Relaxed structures: WSi2N4 on GaS

In the stack, the two sheets are strained by up to about 3% to share a cell.

The stack (Ga14N48S14Si24W12), relaxed in r2SCAN+rVV10:
112
Lattice="9.7472 0 0 -4.8736 8.4413 0 0 0 28.9241" pbc="T T F"
S 4.178 0.803 7.045
S 0.698 2.01 7.048
S 6.964 3.217 7.044
S 3.481 4.422 7.044
S 0.001 5.628 7.044
S -3.481 6.833 7.049
S 2.785 8.04 7.048
Ga 0 0 8.078
Ga 6.27 1.211 8.073
Ga 2.788 2.408 8.073
Ga -0.697 3.621 8.075
Ga 5.566 4.823 8.073
Ga 2.088 6.028 8.075
Ga -1.388 7.236 8.075
Ga 9.746 0 10.523
Ga 6.27 1.209 10.523
Ga 2.787 2.41 10.524
Ga -0.699 3.621 10.522
Ga 5.567 4.822 10.523
Ga 2.089 6.027 10.523
Ga -1.387 7.236 10.523
S 0.69 2.014 11.545
S -3.476 6.833 11.544
S 2.785 8.034 11.549
S 4.185 0.807 11.55
S 6.961 3.219 11.553
S 3.479 4.419 11.553
S 0.002 5.628 11.554
N 3.557 0.167 14.906
N 8.435 0.172 14.905
N 1.125 1.575 14.911
N 5.996 1.576 14.894
N -1.312 2.984 14.897
N 3.56 2.982 14.897
N 1.124 4.39 14.896
N 5.995 4.393 14.895
N -1.316 5.797 14.899
N 3.56 5.801 14.898
N -3.752 7.206 14.912
N 1.122 7.205 14.896
Si 1.935 0.169 15.436
Si 6.809 0.17 15.425
Si -0.5 1.578 15.43
Si 4.372 1.575 15.425
Si 1.936 2.984 15.428
Si 6.809 2.985 15.42
Si -0.501 4.391 15.424
Si 4.37 4.391 15.423
Si -2.94 5.798 15.429
Si 1.935 5.798 15.425
Si -0.502 7.203 15.428
Si 4.371 7.206 15.432
N 1.934 0.17 17.162
N 6.807 0.17 17.155
N -0.503 1.578 17.159
N 4.371 1.577 17.155
N 1.935 2.985 17.157
N 6.808 2.984 17.152
N -0.502 4.391 17.155
N 4.37 4.391 17.154
N -2.94 5.797 17.158
N 1.934 5.798 17.155
N -0.503 7.203 17.157
N 4.37 7.205 17.16
W 0.309 0.17 18.441
W 5.183 0.17 18.438
W 2.747 1.577 18.44
W 7.619 1.577 18.438
W 0.31 2.984 18.439
W 5.183 2.984 18.437
W -2.127 4.39 18.438
W 2.747 4.391 18.438
W 0.31 5.797 18.439
W 5.183 5.797 18.439
W -2.127 7.204 18.441
W 2.745 7.205 18.439
N 1.935 0.17 19.723
N 6.807 0.17 19.722
N -0.503 1.578 19.723
N 4.372 1.577 19.722
N 1.934 2.984 19.722
N 6.808 2.984 19.721
N -0.503 4.391 19.722
N 4.371 4.39 19.722
N -2.94 5.797 19.722
N 1.934 5.798 19.722
N -0.502 7.204 19.722
N 4.37 7.204 19.723
Si 1.934 0.169 21.452
Si 6.807 0.169 21.451
Si -0.503 1.576 21.452
Si 4.371 1.576 21.451
Si 1.934 2.983 21.451
Si 6.807 2.983 21.451
Si -0.503 4.39 21.451
Si 4.371 4.39 21.451
Si -2.94 5.797 21.451
Si 1.934 5.797 21.451
Si -0.503 7.204 21.451
Si 4.371 7.204 21.452
N 3.559 0.17 21.979
N 8.432 0.169 21.979
N 1.122 1.576 21.979
N 5.995 1.576 21.979
N -1.315 2.983 21.979
N 3.559 2.983 21.979
N 1.122 4.39 21.979
N 5.995 4.39 21.979
N -1.315 5.797 21.979
N 3.558 5.797 21.979
N -3.752 7.204 21.979
N 1.122 7.204 21.979
